Relaxed structures from a DFT study of BN (F-43m); in shear on (111) along [11-2]

They can include metastable forms, forms that only their symmetry keeps from distorting, and reference structures, such as a clean host or a free molecule. Many lattices were held, and may come from another functional.

The crystal (BN), relaxed in r2SCAN with its shear strain held at 1.4% and its other strains free:
{"group": "Cm", "cell": {"a": 4.402, "b": 2.555, "c": 2.569, "beta": 125.5}, "sites": [["B", "2a", 0.5, 0.5, 0], ["N", "2a", 0.25, 0.5, 0.25]]}

The crystal (BN), relaxed in r2SCAN with its shear strain held at 3.5% and its other strains free:
{"group": "Cm", "cell": {"a": 4.375, "b": 2.56, "c": 2.593, "beta": 125.91}, "sites": [["B", "2a", 0.5, 0.5, 0], ["N", "2a", 0.25, 0.5, 0.25]]}

The crystal (BN), relaxed in r2SCAN with its shear strain held at 7% and its other strains free:
{"group": "Cm", "cell": {"a": 4.337, "b": 2.568, "c": 2.636, "beta": 126.69}, "sites": [["B", "2a", 0.4999, 0.5, 0.0001], ["N", "2a", 0.2501, 0.5, 0.2499]]}

The crystal (BN), relaxed in r2SCAN with its shear strain held at 10.5% and its other strains free:
{"group": "Cm", "cell": {"a": 4.305, "b": 2.576, "c": 2.68, "beta": 127.57}, "sites": [["B", "2a", 0.4999, 0.5, 0.0004], ["N", "2a", 0.2501, 0.5, 0.2496]]}

The crystal (BN), relaxed in r2SCAN with its shear strain held at 14% and its other strains free:
{"group": "Cm", "cell": {"a": 4.28, "b": 2.585, "c": 2.726, "beta": 128.54}, "sites": [["B", "2a", 0.4999, 0.5, 0.0006], ["N", "2a", 0.2501, 0.5, 0.2494]]}

The crystal (BN), relaxed in r2SCAN with its shear strain held at 17.5% and its other strains free:
{"group": "Cm", "cell": {"a": 4.261, "b": 2.593, "c": 2.773, "beta": 129.57}, "sites": [["B", "2a", 0.4998, 0.5, 0.0009], ["N", "2a", 0.2502, 0.5, 0.2491]]}

The crystal (BN), relaxed in r2SCAN with its shear strain held at 21% and its other strains free:
{"group": "Cm", "cell": {"a": 4.248, "b": 2.6, "c": 2.821, "beta": 130.64}, "sites": [["B", "2a", 0.4998, 0.5, 0.0013], ["N", "2a", 0.2502, 0.5, 0.2487]]}

The crystal (BN), relaxed in r2SCAN with its shear strain held at 24.5% and its other strains free:
{"group": "Cm", "cell": {"a": 4.242, "b": 2.606, "c": 2.871, "beta": 131.73}, "sites": [["B", "2a", 0.4998, 0.5, 0.0017], ["N", "2a", 0.2502, 0.5, 0.2483]]}

The crystal (BN), relaxed in r2SCAN with its shear strain held at 28% and its other strains free:
{"group": "Cm", "cell": {"a": 4.242, "b": 2.61, "c": 2.923, "beta": 132.84}, "sites": [["B", "2a", 0.4998, 0.5, 0.0021], ["N", "2a", 0.2502, 0.5, 0.2479]]}

The crystal (BN), relaxed in r2SCAN with its shear strain held at 35% and its other strains free:
{"group": "Cm", "cell": {"a": 4.263, "b": 2.613, "c": 3.012, "beta": 134.63}, "sites": [["B", "2a", 0.4965, 0.5, 0.9965], ["N", "2a", 0.0035, 0.5, 0.7535]]}

The crystal (BN), relaxed in r2SCAN with its shear strain held at 36.75% and its other strains free:
{"group": "Cm", "cell": {"a": 4.272, "b": 2.612, "c": 2.991, "beta": 134.18}, "sites": [["B", "2a", 0.4959, 0.5, 0.9957], ["N", "2a", 0.0041, 0.5, 0.7543]]}

The crystal (BN), relaxed in r2SCAN with its shear strain held at 35.88% and its other strains free:
{"group": "Cm", "cell": {"a": 4.267, "b": 2.613, "c": 3.002, "beta": 134.4}, "sites": [["B", "2a", 0.4961, 0.5, 0.996], ["N", "2a", 0.0039, 0.5, 0.754]]}

The crystal (BN), relaxed in r2SCAN with its shear strain held at 33.25% and its other strains free:
{"group": "Cm", "cell": {"a": 4.255, "b": 2.613, "c": 3.005, "beta": 134.49}, "sites": [["B", "2a", 0.4999, 0.5, 0.0031], ["N", "2a", 0.2501, 0.5, 0.2469]]}

The crystal (BN), relaxed in r2SCAN with its shear strain held at 34.12% and its other strains free:
{"group": "Cm", "cell": {"a": 4.26, "b": 2.613, "c": 3.02, "beta": 134.77}, "sites": [["B", "2a", 0.4999, 0.5, 0.0034], ["N", "2a", 0.2501, 0.5, 0.2466]]}

The crystal (BN), relaxed in r2SCAN with its shear strain held at 32.37% and its other strains free:
{"group": "Cm", "cell": {"a": 4.241, "b": 2.61, "c": 2.994, "beta": 133.86}, "sites": [["B", "2a", 0.0005, 0, 0.0083], ["N", "2a", 0.2495, 0.5, 0.2417]]}

The crystal (BN), relaxed in r2SCAN with its shear strain held at 30.62% and its other strains free:
{"group": "Cm", "cell": {"a": 4.253, "b": 2.61, "c": 2.964, "beta": 133.77}, "sites": [["B", "2a", 0.4998, 0.5, 0.0016], ["N", "2a", 0.2502, 0.5, 0.2484]]}

The crystal (BN), relaxed in r2SCAN with its shear strain held at 31.5% and its other strains free:
{"group": "Cm", "cell": {"a": 4.246, "b": 2.612, "c": 2.977, "beta": 133.86}, "sites": [["B", "2a", 0.4999, 0.5, 0.0039], ["N", "2a", 0.2501, 0.5, 0.2462]]}

The crystal (BN), relaxed in PBEsol with its shear strain held at 1.4% and its other strains free:
{"group": "Cm", "cell": {"a": 4.398, "b": 2.553, "c": 2.566, "beta": 125.51}, "sites": [["B", "2a", 0.4999, 0.5, 0.9999], ["N", "2a", 0.2501, 0.5, 0.2501]]}

The crystal (BN), relaxed in PBEsol with its shear strain held at 3.5% and its other strains free:
{"group": "Cm", "cell": {"a": 4.371, "b": 2.558, "c": 2.591, "beta": 125.92}, "sites": [["B", "2a", 0.4998, 0.5, 0.9997], ["N", "2a", 0.2502, 0.5, 0.2503]]}

The crystal (BN), relaxed in PBEsol with its shear strain held at 7% and its other strains free:
{"group": "Cm", "cell": {"a": 4.331, "b": 2.567, "c": 2.633, "beta": 126.71}, "sites": [["B", "2a", 0.4996, 0.5, 0.9996], ["N", "2a", 0.2504, 0.5, 0.2504]]}

The crystal (BN), relaxed in PBEsol with its shear strain held at 10.5% and its other strains free:
{"group": "Cm", "cell": {"a": 4.299, "b": 2.576, "c": 2.676, "beta": 127.61}, "sites": [["B", "2a", 0.4995, 0.5, 0.9996], ["N", "2a", 0.2505, 0.5, 0.2504]]}

The crystal (BN), relaxed in PBEsol with its shear strain held at 14% and its other strains free:
{"group": "Cm", "cell": {"a": 4.272, "b": 2.586, "c": 2.72, "beta": 128.59}, "sites": [["B", "2a", 0.4992, 0.5, 0.9995], ["N", "2a", 0.2508, 0.5, 0.2505]]}

The crystal (BN), relaxed in PBEsol with its shear strain held at 17.5% and its other strains free:
{"group": "Cm", "cell": {"a": 4.251, "b": 2.595, "c": 2.766, "beta": 129.63}, "sites": [["B", "2a", 0.499, 0.5, 0.9995], ["N", "2a", 0.251, 0.5, 0.2505]]}

The crystal (BN), relaxed in PBEsol with its shear strain held at 21% and its other strains free:
{"group": "Cm", "cell": {"a": 4.237, "b": 2.603, "c": 2.812, "beta": 130.71}, "sites": [["B", "2a", 0.4988, 0.5, 0.9995], ["N", "2a", 0.2512, 0.5, 0.2505]]}

The crystal (BN), relaxed in PBEsol with its shear strain held at 24.5% and its other strains free:
{"group": "Cm", "cell": {"a": 4.228, "b": 2.611, "c": 2.86, "beta": 131.83}, "sites": [["B", "2a", 0.4985, 0.5, 0.9995], ["N", "2a", 0.2515, 0.5, 0.2505]]}

The crystal (BN), relaxed in PBEsol with its shear strain held at 28% and its other strains free:
{"group": "Cm", "cell": {"a": 4.226, "b": 2.616, "c": 2.91, "beta": 132.97}, "sites": [["B", "2a", 0.4982, 0.5, 0.9993], ["N", "2a", 0.2518, 0.5, 0.2507]]}

The crystal (BN), relaxed in PBEsol with its shear strain held at 31.5% and its other strains free:
{"group": "Cm", "cell": {"a": 4.231, "b": 2.621, "c": 2.962, "beta": 134.13}, "sites": [["B", "2a", 0.4979, 0.5, 0.999], ["N", "2a", 0.2521, 0.5, 0.251]]}

The crystal (BN), relaxed in PBEsol with its shear strain held at 36.75% and its other strains free:
{"group": "Cm", "cell": {"a": 4.24, "b": 2.622, "c": 2.961, "beta": 134.12}, "sites": [["B", "2a", 0.0004, 0, 0.0031], ["N", "2a", 0.4996, 0, 0.7469]]}

The crystal (BN), relaxed in PBEsol with its shear strain held at 35.88% and its other strains free:
{"group": "Cm", "cell": {"a": 4.226, "b": 2.621, "c": 2.975, "beta": 134.1}, "sites": [["B", "2a", 0.4954, 0.5, 0.9977], ["N", "2a", 0.0046, 0.5, 0.7523]]}

The crystal (BN), relaxed in PBEsol with its shear strain held at 35% and its other strains free:
{"group": "Cm", "cell": {"a": 4.234, "b": 2.622, "c": 2.986, "beta": 134.53}, "sites": [["B", "2a", 0.4979, 0.5, 0.0003], ["N", "2a", 0.0021, 0.5, 0.7497]]}

The crystal (BN), relaxed in RPBE with the lattice free:
{"group": "F-43m", "cell": {"a": 3.643}, "sites": [["B", "4a", 0, 0, 0], ["N", "4c", 0.25, 0.25, 0.25]]}

The crystal (BN), relaxed in RPBE with its shear strain held at 1.4% and its other strains free:
{"group": "Cm", "cell": {"a": 4.442, "b": 2.579, "c": 2.592, "beta": 125.5}, "sites": [["B", "2a", 0.5, 0.5, 0.9999], ["N", "2a", 0.25, 0.5, 0.2501]]}

The crystal (BN), relaxed in RPBE with its shear strain held at 3.5% and its other strains free:
{"group": "Cm", "cell": {"a": 4.415, "b": 2.584, "c": 2.617, "beta": 125.91}, "sites": [["B", "2a", 0.4999, 0.5, 0.9999], ["N", "2a", 0.2501, 0.5, 0.2501]]}

The crystal (BN), relaxed in RPBE with its shear strain held at 7% and its other strains free:
{"group": "Cm", "cell": {"a": 4.376, "b": 2.592, "c": 2.66, "beta": 126.69}, "sites": [["B", "2a", 0.4999, 0.5, 0], ["N", "2a", 0.2501, 0.5, 0.25]]}

The crystal (BN), relaxed in RPBE with its shear strain held at 10.5% and its other strains free:
{"group": "Cm", "cell": {"a": 4.344, "b": 2.6, "c": 2.705, "beta": 127.57}, "sites": [["B", "2a", 0.4998, 0.5, 0.0002], ["N", "2a", 0.2502, 0.5, 0.2498]]}

The crystal (BN), relaxed in RPBE with its shear strain held at 14% and its other strains free:
{"group": "Cm", "cell": {"a": 4.318, "b": 2.608, "c": 2.75, "beta": 128.54}, "sites": [["B", "2a", 0.4997, 0.5, 0.0003], ["N", "2a", 0.2503, 0.5, 0.2497]]}

The crystal (BN), relaxed in RPBE with its shear strain held at 17.5% and its other strains free:
{"group": "Cm", "cell": {"a": 4.299, "b": 2.616, "c": 2.797, "beta": 129.57}, "sites": [["B", "2a", 0.4996, 0.5, 0.0006], ["N", "2a", 0.2504, 0.5, 0.2494]]}

The crystal (BN), relaxed in RPBE with its shear strain held at 21% and its other strains free:
{"group": "Cm", "cell": {"a": 4.285, "b": 2.624, "c": 2.846, "beta": 130.64}, "sites": [["B", "2a", 0.4995, 0.5, 0.0008], ["N", "2a", 0.2505, 0.5, 0.2492]]}

The crystal (BN), relaxed in RPBE with its shear strain held at 24.5% and its other strains free:
{"group": "Cm", "cell": {"a": 4.278, "b": 2.63, "c": 2.895, "beta": 131.75}, "sites": [["B", "2a", 0.4994, 0.5, 0.0011], ["N", "2a", 0.2506, 0.5, 0.2489]]}

The crystal (BN), relaxed in RPBE with its shear strain held at 28% and its other strains free:
{"group": "Cm", "cell": {"a": 4.278, "b": 2.635, "c": 2.947, "beta": 132.87}, "sites": [["B", "2a", 0.4994, 0.5, 0.0014], ["N", "2a", 0.2506, 0.5, 0.2486]]}

The crystal (BN), relaxed in RPBE with its shear strain held at 31.5% and its other strains free:
{"group": "Cm", "cell": {"a": 4.285, "b": 2.638, "c": 3.001, "beta": 133.99}, "sites": [["B", "2a", 0.4993, 0.5, 0.0017], ["N", "2a", 0.2507, 0.5, 0.2483]]}

The crystal (BN), relaxed in RPBE with its shear strain held at 35% and its other strains free:
{"group": "Cm", "cell": {"a": 4.298, "b": 2.638, "c": 3.034, "beta": 134.66}, "sites": [["B", "2a", 0.4973, 0.5, 0.998], ["N", "2a", 0.0027, 0.5, 0.752]]}

The crystal (BN), relaxed in RPBE with its shear strain held at 38.5% and its other strains free:
{"group": "Cm", "cell": {"a": 4.318, "b": 2.637, "c": 2.989, "beta": 133.8}, "sites": [["B", "2a", 0.003, 0, 0.0037], ["N", "2a", 0.497, 0, 0.7463]]}

The crystal (BN), relaxed in RPBE with its shear strain held at 42% and its other strains free:
{"group": "Cm", "cell": {"a": 4.327, "b": 2.633, "c": 2.95, "beta": 132.71}, "sites": [["B", "2a", 0.0032, 0, 0.0037], ["N", "2a", 0.4968, 0, 0.7463]]}

The crystal (BN), relaxed in RPBE with its shear strain held at 45.5% and its other strains free:
{"group": "Cm", "cell": {"a": 4.343, "b": 2.627, "c": 2.916, "beta": 131.65}, "sites": [["B", "2a", 0.0034, 0, 0.0035], ["N", "2a", 0.4966, 0, 0.7465]]}

The crystal (BN), relaxed in RPBE with its shear strain held at 49% and its other strains free:
{"group": "Cm", "cell": {"a": 4.368, "b": 2.619, "c": 2.889, "beta": 130.62}, "sites": [["B", "2a", 0.0035, 0, 0.0029], ["N", "2a", 0.4965, 0, 0.7471]]}

The crystal (BN), relaxed in RPBE with its shear strain held at 40.25% and its other strains free:
{"group": "Cm", "cell": {"a": 4.322, "b": 2.635, "c": 2.969, "beta": 133.25}, "sites": [["B", "2a", 0.0031, 0, 0.0037], ["N", "2a", 0.4969, 0, 0.7463]]}

The crystal (BN), relaxed in RPBE with its shear strain held at 41.13% and its other strains free:
{"group": "Cm", "cell": {"a": 4.325, "b": 2.634, "c": 2.96, "beta": 132.99}, "sites": [["B", "2a", 0.0031, 0, 0.0036], ["N", "2a", 0.4969, 0, 0.7464]]}

The crystal (BN), relaxed in RPBE with its shear strain held at 39.38% and its other strains free:
{"group": "Cm", "cell": {"a": 4.32, "b": 2.636, "c": 2.979, "beta": 133.53}, "sites": [["B", "2a", 0.003, 0, 0.0036], ["N", "2a", 0.497, 0, 0.7464]]}

The crystal (BN), relaxed in RPBE with its shear strain held at 36.75% and its other strains free:
{"group": "Cm", "cell": {"a": 4.308, "b": 2.638, "c": 3.011, "beta": 134.23}, "sites": [["B", "2a", 0.4972, 0.5, 0.9978], ["N", "2a", 0.0028, 0.5, 0.7522]]}

The crystal (BN), relaxed in RPBE with its shear strain held at 37.62% and its other strains free:
{"group": "Cm", "cell": {"a": 4.314, "b": 2.637, "c": 3.001, "beta": 134.02}, "sites": [["B", "2a", 0.4971, 0.5, 0.9978], ["N", "2a", 0.0029, 0.5, 0.7522]]}

The crystal (BN), relaxed in RPBE with its shear strain held at 35.88% and its other strains free:
{"group": "Cm", "cell": {"a": 4.303, "b": 2.638, "c": 3.023, "beta": 134.44}, "sites": [["B", "2a", 0.4972, 0.5, 0.9979], ["N", "2a", 0.0028, 0.5, 0.7521]]}

The crystal (BN), relaxed in RPBE with its shear strain held at 33.25% and its other strains free:
{"group": "Cm", "cell": {"a": 4.291, "b": 2.638, "c": 3.029, "beta": 134.55}, "sites": [["B", "2a", 0.4993, 0.5, 0.0018], ["N", "2a", 0.2507, 0.5, 0.2482]]}

The crystal (BN), relaxed in RPBE with its shear strain held at 34.12% and its other strains free:
{"group": "Cm", "cell": {"a": 4.295, "b": 2.638, "c": 3.044, "beta": 134.82}, "sites": [["B", "2a", 0.4973, 0.5, 0.998], ["N", "2a", 0.0027, 0.5, 0.752]]}
